Relaxed structures: bilayer Mg2Al2S5

The layers stand free in vacuum.

The bilayer (4 Al, 4 Mg and 10 S atoms), relaxed in r2SCAN+rVV10:
18
Lattice="3.6808 0 0 -1.8404 3.1877 0 0 0 43.2" pbc="T T F"
S 1.84 1.063 8.004
Al 0 2.125 8.96
S 0 2.125 11.117
Mg 1.84 1.063 12.484
S 0 0 13.992
Mg 0 2.125 15.5
S 1.84 1.063 16.867
Al 1.84 1.063 19.023
S 0 2.125 19.976
S 1.84 1.063 23.224
Al 0 2.125 24.177
S 0 2.125 26.333
Mg 1.84 1.063 27.7
S 0 0 29.208
Mg 0 2.125 30.716
S 1.84 1.063 32.083
Al 1.84 1.063 34.24
S 0 2.125 35.196

One layer alone (2 Al, 2 Mg and 5 S atoms), relaxed in r2SCAN+rVV10:
9
Lattice="3.6808 0 0 -1.8404 3.1877 0 0 0 43.2" pbc="T T F"
S 1.84 1.063 23.22
Al 0 2.125 24.177
S 0 2.125 26.333
Mg 1.84 1.063 27.7
S 0 0 29.208
Mg 0 2.125 30.717
S 1.84 1.063 32.084
Al 1.84 1.063 34.24
S 0 2.125 35.197
